Relaxed structures from a DFT study of one Ti atom on free-standing monolayer 1T-ZrS2 with one S vacancy in the upper face

They can include metastable forms and reference structures, such as a clean host or a free molecule. Learned potentials proposed many of the starting structures, and made any amorphous part.

A slab (S31TiZr16, net moment 4 μB), relaxed in r2SCAN+rVV10:
48
Lattice="14.7135 0 0 -7.3568 12.7423 0 0 0 17" pbc="T T F"
S 0.116 2.236 6.716
S 5.488 11.536 6.702
S 10.808 2.263 6.84
S -5.504 11.681 6.947
S -1.874 5.339 7.034
S 1.806 11.717 7.035
S 3.748 2.206 7.07
S 1.922 5.325 7.059
S 9.115 5.322 7.138
S 3.707 8.414 7.068
S 7.326 8.387 7.051
S -3.72 8.48 7.093
S -0.003 8.5 7.072
S -1.848 11.735 7.084
S 7.308 2.182 7.164
S 5.521 5.306 7.228
Zr 12.843 1.086 7.717
Zr 1.859 1.104 8.238
Zr 7.336 10.564 8.216
Zr 3.662 10.581 8.342
Zr 0.024 4.271 8.363
Zr 9.197 1.085 8.48
Zr 11.02 4.235 8.475
Zr -1.856 7.431 8.496
Zr 1.82 7.433 8.528
Zr -3.688 10.621 8.497
Zr -0.015 10.622 8.498
Zr 5.52 1.061 8.613
Zr 3.679 4.254 8.637
Zr 5.51 7.422 8.626
Zr 9.203 7.416 8.596
Zr 7.363 4.247 8.692
S 11.288 0.062 9.694
S 12.933 2.945 9.713
S 3.518 0.028 9.882
S 1.692 3.048 9.892
S -0.021 6.308 9.909
S -1.861 9.57 9.936
S 1.889 9.607 9.91
S 5.561 9.744 9.872
S 9.082 9.676 9.881
S 9.267 3.14 10.006
S -3.657 6.344 9.975
S 3.631 6.404 10.046
S 0.041 12.74 9.973
S 5.477 3.166 10.103
S 7.351 6.414 10.081
Ti 13.637 0.647 10.299

A slab (S31TiZr16), relaxed in r2SCAN+rVV10:
48
Lattice="14.7135 0 0 -7.3568 12.7423 0 0 0 17" pbc="T T F"
S -0.002 2.219 6.646
S 3.788 2.192 6.897
S 10.921 2.192 6.897
S -5.543 11.59 6.875
S 5.539 11.59 6.875
S -1.887 5.331 6.958
S 1.883 5.33 6.958
S 7.355 8.344 7
S -3.723 8.438 7.042
S 3.718 8.438 7.042
S -0.002 8.484 7.011
S -1.843 11.679 7.015
S 1.839 11.679 7.015
S 7.355 2.121 7.073
S 5.548 5.295 7.091
S 9.161 5.295 7.091
Zr 1.841 1.062 8.005
Zr 12.869 1.063 8.005
Zr 7.355 10.411 8.234
Zr -0.002 4.195 8.317
Zr -1.824 7.379 8.423
Zr 1.82 7.379 8.423
Zr -3.664 10.588 8.429
Zr -0.002 10.605 8.45
Zr 3.661 10.588 8.429
Zr 5.508 1.054 8.489
Zr 9.202 1.054 8.489
Zr 3.647 4.202 8.451
Zr 11.062 4.202 8.451
Zr 7.355 4.208 8.578
Zr 5.471 7.344 8.562
Zr 9.238 7.344 8.562
S 3.471 0.025 9.752
S 11.238 0.025 9.752
S 1.802 3.034 9.811
S 12.907 3.035 9.811
S -3.63 6.327 9.946
S -0.002 6.27 9.862
S 3.625 6.327 9.946
S -1.859 9.544 9.872
S 1.855 9.544 9.872
S 5.584 9.617 9.852
S 9.126 9.617 9.852
S -0.002 12.708 9.912
S 5.471 3.126 9.957
S 9.239 3.126 9.957
S 7.355 6.344 10.004
Ti -0.003 1.562 10.354

A slab (S31TiZr16, net moment 2 μB), relaxed in r2SCAN+rVV10:
48
Lattice="14.7135 0 0 -7.3568 12.7423 0 0 0 17" pbc="T T F"
Ti 12.832 3.232 6.567
S -0.005 2.087 7.309
S 3.786 2.221 7.297
S 10.89 2.181 7.266
S 7.354 8.295 7.303
S 1.819 5.3 7.436
S -1.852 5.397 7.355
S -3.7 8.482 7.441
S -0.009 8.508 7.426
S -5.582 11.709 7.434
S -1.828 11.699 7.439
S 1.847 11.682 7.43
S 7.327 2.155 7.455
S 5.518 5.297 7.483
S 9.191 5.29 7.461
S 3.688 8.496 7.466
S 5.593 11.779 7.522
Zr 2.051 1.219 8.583
Zr 7.367 10.298 8.564
Zr 12.649 1.266 8.758
Zr -3.664 10.599 8.843
Zr 5.615 1.049 8.94
Zr 9.229 1.105 8.888
Zr -0.095 4.188 8.861
Zr 11.089 4.242 8.888
Zr 3.656 4.299 8.916
Zr 9.285 7.327 8.949
Zr -1.834 7.388 8.911
Zr 1.767 7.422 8.853
Zr 5.45 7.368 8.922
Zr 0.011 10.614 8.887
Zr 3.668 10.65 8.879
Zr 7.39 4.223 8.992
S 3.584 0.067 10.216
S 5.619 9.591 10.236
S 9.107 9.604 10.231
S 11.046 0.026 10.314
S 1.839 3.083 10.255
S 5.485 3.177 10.347
S 0.021 6.363 10.335
S -1.865 9.579 10.316
S 1.853 9.569 10.315
S 12.882 3.139 10.433
S 9.195 3.193 10.379
S -3.666 6.383 10.404
S 3.648 6.372 10.361
S 7.352 6.393 10.354
S 0.019 12.74 10.357

A slab (S31TiZr16), relaxed in r2SCAN+rVV10:
48
Lattice="14.7135 0 0 -7.3568 12.7423 0 0 0 17" pbc="T T F"
Ti -0.001 4.248 6.501
S 3.799 2.243 7.347
S 10.912 2.243 7.347
S -0.003 2.071 7.439
S 7.354 8.308 7.354
S -1.838 11.684 7.448
S 1.835 11.683 7.447
S 7.355 2.169 7.451
S -1.855 5.317 7.516
S 1.851 5.318 7.516
S 5.524 5.302 7.531
S 9.185 5.303 7.531
S -3.671 8.467 7.509
S -0.002 8.458 7.507
S 3.667 8.467 7.509
S -5.596 11.741 7.516
S 5.591 11.741 7.517
Zr 2.146 1.197 8.703
Zr 12.563 1.196 8.704
Zr 7.354 10.297 8.651
Zr 5.612 1.054 8.927
Zr 9.099 1.054 8.927
Zr -3.683 10.627 8.904
Zr 3.679 10.627 8.905
Zr -0.001 10.651 8.877
Zr 7.355 4.235 9
Zr 3.755 4.275 9.028
Zr 10.954 4.274 9.027
Zr 5.471 7.364 9.003
Zr 9.237 7.364 9.004
Zr -1.833 7.502 9.011
Zr 1.829 7.501 9.011
Zr -0.002 4.262 9.216
S 3.638 0.034 10.318
S 11.071 0.034 10.32
S 5.593 9.608 10.303
S 9.116 9.608 10.302
S 1.879 3.051 10.39
S 12.829 3.052 10.389
S 5.525 3.154 10.431
S 9.184 3.154 10.432
S 7.354 6.367 10.443
S -1.854 9.612 10.382
S 1.848 9.612 10.382
S -0.003 12.708 10.421
S -3.667 6.363 10.47
S -0.003 6.428 10.499
S 3.662 6.363 10.471

A slab (S31TiZr16, net moment 2 μB), relaxed in r2SCAN+rVV10:
48
Lattice="14.7135 0 0 -7.3568 12.7423 0 0 0 17" pbc="T T F"
Ti 14.711 0.001 6.683
S -0.002 2.24 7.243
S -5.42 11.624 7.244
S 5.416 11.624 7.243
S 3.727 2.154 7.298
S 10.982 2.155 7.297
S 7.355 8.437 7.298
S 7.354 2.135 7.443
S -1.866 5.333 7.411
S 1.862 5.332 7.411
S 5.524 5.305 7.443
S 9.185 5.306 7.443
S -3.674 8.464 7.411
S -0.002 8.496 7.431
S 3.669 8.464 7.41
S -1.81 11.692 7.411
S 1.805 11.692 7.411
Zr 1.942 1.124 8.627
Zr 12.766 1.124 8.625
Zr 7.355 10.498 8.627
Zr -0.002 4.225 8.814
Zr -3.701 10.631 8.815
Zr 3.697 10.631 8.814
Zr 5.53 1.037 8.873
Zr 9.18 1.038 8.872
Zr 7.355 4.249 8.923
Zr 3.661 4.274 8.872
Zr 11.048 4.274 8.872
Zr -1.83 7.44 8.882
Zr 1.826 7.441 8.882
Zr 5.486 7.435 8.872
Zr 9.223 7.435 8.873
Zr -0.002 10.607 8.882
S 3.597 0.044 10.243
S 11.113 0.044 10.241
S 1.834 3.097 10.242
S 12.875 3.096 10.241
S 5.592 9.605 10.242
S 9.117 9.605 10.243
S 7.355 0.007 10.317
S 5.495 3.175 10.307
S 9.215 3.175 10.307
S -0.002 6.337 10.302
S 3.681 6.37 10.317
S 7.354 6.396 10.307
S 11.029 6.369 10.317
S -1.872 9.575 10.303
S 1.868 9.575 10.302

A slab (S31TiZr16), relaxed in r2SCAN+rVV10:
48
Lattice="14.7135 0 0 -7.3568 12.7423 0 0 0 17" pbc="T T F"
S 0.03 2.19 6.922
S 10.765 2.303 6.932
S 7.375 8.175 6.932
S -5.448 11.677 6.922
S 3.777 2.183 7.021
S -1.894 5.318 7.102
S 1.882 5.33 7.104
S -3.7 8.447 7.101
S 0.003 8.499 7.108
S 3.656 8.477 7.104
S -1.802 11.71 7.104
S 1.811 11.674 7.104
S 7.296 2.143 7.151
S 5.502 5.251 7.151
S 9.162 5.292 7.156
S 5.616 11.74 7.4
Zr 12.699 1.386 8.088
Zr 7.548 10.308 8.088
Zr 1.99 1.151 8.234
Zr 9.175 1.067 8.547
Zr 0.005 4.303 8.476
Zr -1.845 7.432 8.511
Zr 5.509 7.416 8.547
Zr -3.63 10.598 8.476
Zr 5.574 1.05 8.631
Zr 7.33 4.235 8.649
Zr 3.694 4.306 8.631
Zr 10.96 4.302 8.628
Zr 9.204 7.344 8.627
Zr 1.833 7.435 8.551
Zr -0.003 10.615 8.551
Zr 3.577 10.563 8.572
S 3.526 0.008 9.874
S 11.115 0.117 9.896
S 1.768 3.053 9.874
S 12.911 3.083 9.892
S 5.657 9.571 9.896
S 9.123 9.643 9.892
Ti 5.902 11.905 9.918
S -0.022 6.338 9.971
S -1.881 9.557 9.971
S 5.482 3.167 10.078
S 9.183 3.168 10.057
S -3.659 6.385 10.074
S 3.65 6.378 10.054
S 7.333 6.372 10.057
S 1.83 9.554 10.061
S -0.01 12.717 10.054

A slab (S31TiZr16, net moment 2 μB), relaxed in r2SCAN+rVV10:
48
Lattice="14.7135 0 0 -7.3568 12.7423 0 0 0 17" pbc="T T F"
S -5.083 11.863 6.653
S 0.012 2.156 6.978
S 7.29 8.074 6.953
S 3.901 2.224 7.153
S 10.822 2.212 7.243
S -1.967 5.327 7.214
S 1.887 5.319 7.198
S -3.822 8.519 7.239
S -0.04 8.538 7.242
S 3.649 8.486 7.245
S -1.746 11.762 7.277
S 5.565 5.201 7.356
S 9.152 5.276 7.386
Zr 7.805 10.423 7.373
S 5.618 11.549 7.399
S 1.821 11.712 7.386
S 7.427 2.125 7.483
Zr 2.025 1.174 8.21
Zr 12.805 1.246 8.283
Zr -0.027 4.293 8.525
Zr 1.772 7.401 8.646
Zr -1.904 7.474 8.63
Zr -3.603 10.685 8.565
Zr 5.443 7.389 8.699
Zr 9.097 7.401 8.728
Zr 3.687 4.272 8.775
Zr 10.994 4.3 8.837
Zr 3.567 10.486 8.804
Zr 0.001 10.595 8.771
Zr 5.622 1.047 8.853
Zr 9.3 1.024 8.923
Zr 7.334 4.223 8.935
S 8.684 10.036 9.644
Ti 6.352 11.406 9.742
S 1.755 3.023 9.933
S 3.463 0.046 9.965
S -1.727 3.059 10.001
S -0.059 6.316 10.047
S -1.966 9.577 10.129
S 4.082 12.688 10.082
S 3.586 6.352 10.162
S -3.717 6.452 10.172
S 7.339 6.455 10.238
S 1.77 9.47 10.233
S 5.464 3.168 10.298
S 9.268 3.18 10.347
S 5.347 9.362 10.273
S 0.007 12.686 10.301

A slab (S31TiZr16), relaxed in r2SCAN+rVV10:
48
Lattice="14.7135 0 0 -7.3568 12.7423 0 0 0 17" pbc="T T F"
S -4.551 11.949 6.21
S -0.103 2.38 6.73
S 3.871 2.331 6.916
S 10.883 2.077 7.062
S 7.287 2.259 7.144
S -2.04 5.384 7.07
S -3.955 8.545 7.125
Zr 8.705 10.157 7.117
S -1.482 11.802 7.073
S 8.975 5.382 7.226
S 1.794 5.451 7.195
S -0.037 8.539 7.333
S 5.412 5.361 7.385
S 3.556 8.502 7.644
S 6.881 8.547 7.592
S 2.065 11.605 7.635
Zr 1.909 1.057 7.74
S 7.208 12.113 7.783
Zr 12.856 1.286 8.221
Zr -0.088 4.312 8.431
Zr -3.452 10.809 8.386
Zr 8.923 1.184 8.52
Zr 10.892 4.354 8.537
Zr -2.056 7.516 8.54
Zr 5.431 1.106 8.591
Zr 3.545 4.227 8.697
Zr 7.197 4.301 8.807
Zr 8.954 7.412 8.778
Zr -0.124 10.65 8.81
Zr 1.612 7.336 8.894
Zr 5.355 7.295 9.108
Zr 3.392 10.287 9.295
Ti 6.692 10.35 9.378
S 3.352 0.143 9.665
S 1.619 2.873 9.668
S -5.656 9.89 9.654
S 12.825 3.066 9.858
S 4.896 12.233 9.893
S 7.282 0.137 10.123
S 9.192 3.106 10.061
S -0.31 6.257 10.057
S 10.929 6.332 10.057
S -1.996 9.556 10.073
S 5.359 3.129 10.15
S 3.376 6.139 10.329
S 7.325 6.235 10.393
S 1.509 9.424 10.52
S 5.192 9.174 10.79

A slab (S31TiZr16), relaxed in r2SCAN+rVV10:
48
Lattice="14.7135 0 0 -7.3568 12.7423 0 0 0 17" pbc="T T F"
S -5.043 12.053 6.545
Zr 8.887 9.764 6.75
S -1.59 11.83 7.037
S 3.905 2.355 7.065
S -3.763 8.438 7.084
S -0.097 2.05 7.168
S 10.863 2.18 7.16
S -1.934 5.279 7.218
S -0.003 8.494 7.225
S 7.394 2.215 7.327
S 1.825 5.329 7.295
S 9.087 5.276 7.296
S 7.035 8.231 7.252
S 1.9 11.711 7.308
S 5.469 5.277 7.412
S 3.602 8.472 7.408
S 5.747 11.578 7.552
Zr 2.115 1.236 8.135
Zr -3.464 10.786 8.324
Zr 12.605 1.211 8.455
Zr -0.057 4.262 8.63
Zr -1.96 7.489 8.598
Zr -0.01 10.607 8.637
Zr 5.603 1.083 8.695
Zr 9.082 7.328 8.735
Zr 9.119 1.074 8.812
Zr 3.658 4.327 8.847
Zr 10.955 4.345 8.754
Zr 1.73 7.411 8.776
Zr 3.54 10.569 8.84
Zr 7.294 4.256 8.9
Zr 5.393 7.353 8.948
Ti 6.8 10.013 8.858
S -5.673 9.909 9.354
S 3.531 0.053 9.841
S 1.753 2.981 9.958
S -1.904 9.622 9.991
S 11.097 0.06 10.132
S 12.851 3.084 10.065
S -0.157 6.321 10.106
S 5.45 3.131 10.242
S 9.208 3.184 10.241
S -3.694 6.41 10.162
S 1.719 9.563 10.23
S -0.05 12.726 10.191
S 3.467 6.315 10.343
S 7.352 6.34 10.343
S 5.27 9.444 10.455

A slab (S31TiZr16, net moment 2 μB), relaxed in r2SCAN+rVV10:
48
Lattice="14.7135 0 0 -7.3568 12.7423 0 0 0 17" pbc="T T F"
Ti 7.355 10.531 6.456
S 3.821 2.183 7.385
S 10.888 2.183 7.384
S -0.002 2.025 7.514
S -1.871 5.316 7.463
S 1.867 5.316 7.464
S 5.538 5.33 7.544
S 9.171 5.33 7.544
S 7.355 8.399 7.507
S -3.72 8.51 7.541
S -0.002 8.494 7.468
S 3.716 8.51 7.541
S -1.863 11.684 7.526
S 1.858 11.684 7.526
S 7.355 2.149 7.553
S -5.613 11.668 7.562
S 5.608 11.668 7.562
Zr 2.084 1.246 8.714
Zr 12.625 1.246 8.714
Zr -0.002 4.265 8.871
Zr -1.824 7.425 8.914
Zr 1.82 7.425 8.914
Zr -0.002 10.614 8.918
Zr 5.583 1.056 8.997
Zr 9.126 1.057 8.997
Zr 3.725 4.346 8.992
Zr 7.355 4.267 9.046
Zr 10.984 4.346 8.991
Zr -3.63 10.578 9.029
Zr 3.625 10.578 9.028
Zr 5.471 7.414 9.077
Zr 9.238 7.414 9.077
Zr 7.355 10.339 9.139
S 3.587 0.055 10.337
S 11.122 0.055 10.337
S 1.827 3.12 10.318
S 12.882 3.12 10.317
S 5.496 3.182 10.444
S 9.214 3.182 10.444
S -0.002 6.344 10.354
S -1.817 9.537 10.42
S 1.812 9.537 10.421
S -3.62 6.374 10.47
S 3.616 6.374 10.471
S 7.355 6.369 10.476
S -5.449 9.544 10.544
S 5.445 9.544 10.544
S -0.002 12.714 10.456

A slab (S31TiZr16, net moment 2 μB), relaxed in r2SCAN+rVV10:
48
Lattice="14.7135 0 0 -7.3568 12.7423 0 0 0 17" pbc="T T F"
S 0.209 2.221 6.564
S 2.002 5.35 6.63
S 3.763 2.1 6.742
S -1.855 5.34 6.653
S 0.023 8.527 6.747
S 9.199 5.248 6.809
S -3.716 8.479 6.754
S -5.613 11.602 6.845
S -1.834 11.672 6.786
S 5.631 5.341 6.866
S 7.351 8.575 6.907
S 7.394 2.038 6.986
S 3.716 8.671 7.021
S 1.939 11.61 7.145
S 11.168 1.747 7.641
Zr 1.943 1.089 8.134
Zr 0.077 4.319 8.054
Zr 1.802 7.323 8.149
Zr -1.822 7.412 8.115
Ti 13.395 1.642 8.154
Zr 3.733 4.249 8.194
Zr 11.122 4.333 8.234
Zr 9.217 7.321 8.205
Zr -3.642 10.594 8.187
Zr 5.493 1.039 8.328
Zr 5.515 7.399 8.343
Zr -0.138 10.566 8.295
Zr 7.417 4.167 8.376
Zr 7.587 10.453 8.519
Zr 8.923 0.851 8.674
Zr 3.347 10.414 8.841
S 14.466 0.077 9.443
S 1.883 3.184 9.577
S -0.003 6.382 9.596
S 5.476 3.168 9.743
S 3.655 6.329 9.691
S -3.622 6.359 9.691
S 7.412 6.378 9.745
S -1.933 9.454 9.672
S -3.78 12.697 9.677
S -1.568 3.418 9.753
S -5.397 9.466 9.819
S 5.572 9.614 9.796
S 9.221 3.221 9.876
S 1.568 9.304 9.931
S -0.298 12.572 9.968
Zr 11.284 1.898 10.237
S 3.165 12.346 10.436

A slab (S31TiZr16), relaxed in r2SCAN+rVV10:
48
Lattice="14.7135 0 0 -7.3568 12.7423 0 0 0 17" pbc="T T F"
S 5.403 11.635 6.646
S 0.057 2.15 6.875
S 10.887 2.189 6.898
S 7.321 8.366 6.899
S -5.484 11.747 6.876
S 3.777 2.201 7
S -1.871 5.311 7.017
S 1.876 5.304 7.042
S 3.65 8.447 6.959
S -3.711 8.499 7.019
S -0.024 8.502 7.012
S -1.844 11.746 7.044
S 1.765 11.71 6.959
S 7.32 2.161 7.092
S 5.514 5.291 7.092
S 9.166 5.313 7.075
Zr 12.839 1.066 8.005
Zr 7.325 10.618 8.006
Zr 1.988 1.168 8.234
Zr 3.691 10.648 8.318
Zr 9.217 1.06 8.45
Zr -0.014 4.278 8.429
Zr 1.844 7.478 8.424
Zr -3.676 10.623 8.432
Zr 0.022 10.632 8.426
Zr 11.013 4.245 8.491
Zr -1.861 7.441 8.453
Zr 9.166 7.446 8.492
Zr 5.509 7.482 8.451
Zr 5.585 1.07 8.563
Zr 3.701 4.332 8.562
Zr 7.359 4.269 8.58
S 11.151 0.047 9.812
S 12.923 2.997 9.752
S 5.598 9.665 9.812
S 9.038 9.724 9.754
S 3.559 0.032 9.854
S 1.788 3.098 9.851
S -3.681 6.39 9.914
S -0.012 6.363 9.873
S 3.658 6.439 9.946
S -1.869 9.581 9.875
S 1.895 9.609 9.863
S 0.032 12.723 9.947
S 5.508 3.201 10.005
S 9.238 3.178 9.958
S 7.353 6.441 9.958
Ti 5.971 11.963 10.354

A slab (S31TiZr16), relaxed in r2SCAN+rVV10:
48
Lattice="14.7135 0 0 -7.3568 12.7423 0 0 0 17" pbc="T T F"
S -4.713 12.041 6.28
S -0.143 2.197 6.842
S 3.851 2.293 6.975
S -2.026 5.345 7.021
S -1.55 11.826 6.991
S 10.917 2.112 7.064
S 1.832 5.384 7.112
S -3.984 8.583 7.121
S 7.408 2.175 7.243
S 8.986 5.336 7.194
S -0.048 8.506 7.182
Zr 8.687 10.243 7.293
S 5.44 5.347 7.383
S 1.961 11.561 7.409
S 3.624 8.554 7.532
S 6.951 8.498 7.591
Zr 1.91 1.067 7.928
Zr 12.758 1.312 8.412
Zr -0.073 4.296 8.363
Zr -3.396 10.828 8.393
Zr 10.899 4.338 8.547
Zr -2.025 7.488 8.454
S 7.161 12.056 8.486
Zr 5.54 1.119 8.594
Zr 9.154 1.046 8.706
Zr 3.577 4.207 8.689
Zr 1.648 7.356 8.696
Zr -0.098 10.654 8.652
Zr 7.277 4.233 8.79
Zr 9.006 7.325 8.76
Zr 5.31 7.261 9.063
Zr 3.35 10.392 9.172
Ti 6.944 9.965 9.508
S 1.638 2.947 9.737
S 3.443 0.095 9.75
S -5.491 9.755 9.806
S 12.859 3.176 9.921
S -0.241 6.286 9.946
S 11.259 0.016 9.968
S 10.992 6.354 10.043
S -1.912 9.523 9.982
S 7.312 0.038 10.124
S 9.222 3.167 10.116
S 5.398 3.124 10.153
S 3.352 6.193 10.266
S 7.299 6.249 10.359
S 1.532 9.421 10.365
S 5.119 9.3 10.72

A slab (S31TiZr16), relaxed in r2SCAN+rVV10:
48
Lattice="14.7135 0 0 -7.3568 12.7423 0 0 0 17" pbc="T T F"
S 1.808 5.294 6.824
S 5.507 5.328 6.845
S 9.153 5.258 6.823
S -3.729 8.48 6.838
S -0.049 8.481 6.839
S 3.661 2.043 6.88
S 10.965 2.038 6.939
S 7.319 2.073 6.879
S -1.898 5.274 6.864
S -1.883 11.666 6.851
S 3.624 8.596 6.958
S 7.331 8.587 6.958
S -5.631 11.588 6.997
S 1.881 11.605 7.021
S -0.099 2.025 7.478
Zr 3.66 4.236 8.257
Zr 7.301 4.224 8.327
Zr 10.955 4.242 8.329
Zr -0.036 4.427 8.348
Zr 9.183 7.314 8.268
Zr -1.902 7.416 8.258
Zr 1.761 7.365 8.276
Zr 5.456 7.404 8.319
Zr -3.639 10.574 8.309
Zr -0.126 10.578 8.294
Zr 1.996 0.924 8.418
Zr 9.047 1.035 8.388
Zr 5.502 1.054 8.372
Zr 12.536 1.215 8.643
Zr 3.346 10.412 8.684
Zr 7.565 10.416 8.653
S 3.64 6.357 9.743
S 5.488 3.185 9.762
S 9.117 3.183 9.79
S 1.981 3.269 9.847
S -0.067 6.418 9.833
S 7.32 6.352 9.756
S 10.983 6.371 9.765
S -1.888 9.491 9.768
S 5.463 9.577 9.782
S -0.08 12.681 9.825
S -5.405 9.432 9.929
S 3.542 12.64 9.932
S 7.227 12.602 9.902
S -3.644 12.661 9.896
S 12.735 3.312 9.983
S 1.607 9.421 9.951
Ti 0.024 2.148 10.177

A slab (S31TiZr16), relaxed in r2SCAN+rVV10:
48
Lattice="14.7135 0 0 -7.3568 12.7423 0 0 0 17" pbc="T T F"
S 0.359 2.364 6.279
S 3.949 2.244 6.629
S -1.82 5.412 6.641
S 2.126 5.471 6.731
S 0.082 8.54 6.843
S -3.741 8.496 6.879
S -1.831 11.626 6.87
S 7.394 2.14 7.014
S 9.205 5.309 6.953
S 5.722 5.379 7.049
S -5.782 11.649 7.03
S 7.334 8.492 7.077
S 10.974 1.907 7.195
S 2.037 11.57 7.247
S 3.842 8.719 7.26
Ti 13.251 1.699 7.497
Zr 2.131 1.271 7.823
Zr 0.171 4.405 7.938
Zr 11.187 4.339 8.244
Zr -1.799 7.432 8.206
Zr 5.578 1.008 8.342
Zr 3.833 4.308 8.297
Zr 1.904 7.458 8.308
Zr -3.674 10.619 8.287
Zr 9.294 7.327 8.448
Zr -0.06 10.544 8.402
Zr 7.506 4.177 8.54
S 5.677 12.351 8.519
Zr 8.876 0.836 8.605
Zr 5.552 7.368 8.632
Zr 7.435 10.353 8.589
Zr 3.57 10.598 9.069
S -1.472 3.167 9.413
S 1.858 3.109 9.464
S 3.519 0.102 9.586
S 0.039 6.318 9.616
Zr 11.506 1.419 9.707
S 5.529 3.158 9.811
S -3.507 6.331 9.805
S -1.93 9.49 9.753
S 9.462 3.081 9.877
S 3.648 6.28 9.883
S -5.437 9.552 9.933
S 7.505 6.318 9.973
S 1.628 9.372 10.022
S -0.328 12.58 10.005
S 5.621 9.465 10.156
S 2.834 12.362 10.721

A slab (S31TiZr16, net moment 2 μB), relaxed in r2SCAN+rVV10:
48
Lattice="14.7135 0 0 -7.3568 12.7423 0 0 0 17" pbc="T T F"
Ti 0.025 0.02 6.566
S 0.077 2.219 7.308
S -1.936 5.436 7.296
S 5.735 5.488 7.3
S -5.451 11.606 7.267
S 11.097 2.192 7.434
S 1.889 5.32 7.432
S 0.021 8.575 7.438
S 3.744 8.562 7.439
S 1.875 11.746 7.423
S 5.492 11.704 7.352
S -1.802 11.767 7.429
S 3.597 2.219 7.522
S 7.393 2.211 7.463
S 9.25 5.396 7.482
S -3.648 8.534 7.454
S 7.42 8.58 7.46
Zr -0.2 4.434 8.582
Zr 3.993 4.497 8.561
Zr 1.817 0.843 8.757
Zr 9.285 1.085 8.849
Zr 1.892 7.537 8.841
Zr 5.538 1.117 8.878
Zr 13.018 1.089 8.858
Zr 7.489 4.3 8.919
Zr 11.044 4.283 8.915
Zr -1.834 7.604 8.94
Zr 5.607 7.642 8.948
Zr -3.689 10.705 8.889
Zr 0.041 10.711 8.885
Zr 3.759 10.726 8.908
Zr 7.378 10.748 8.887
Zr 9.242 7.553 8.99
S 5.479 3.336 10.233
S 0.033 6.336 10.214
S 3.725 6.35 10.229
S 3.693 0.076 10.314
S 7.383 0.087 10.313
S 11.075 0.102 10.332
S -1.706 3.317 10.253
S -3.612 6.427 10.346
S 1.876 9.604 10.314
S 0.078 0.11 10.434
S 9.252 3.239 10.358
S 7.383 6.436 10.352
S -5.481 9.632 10.379
S 5.543 9.641 10.402
S -1.803 9.654 10.357
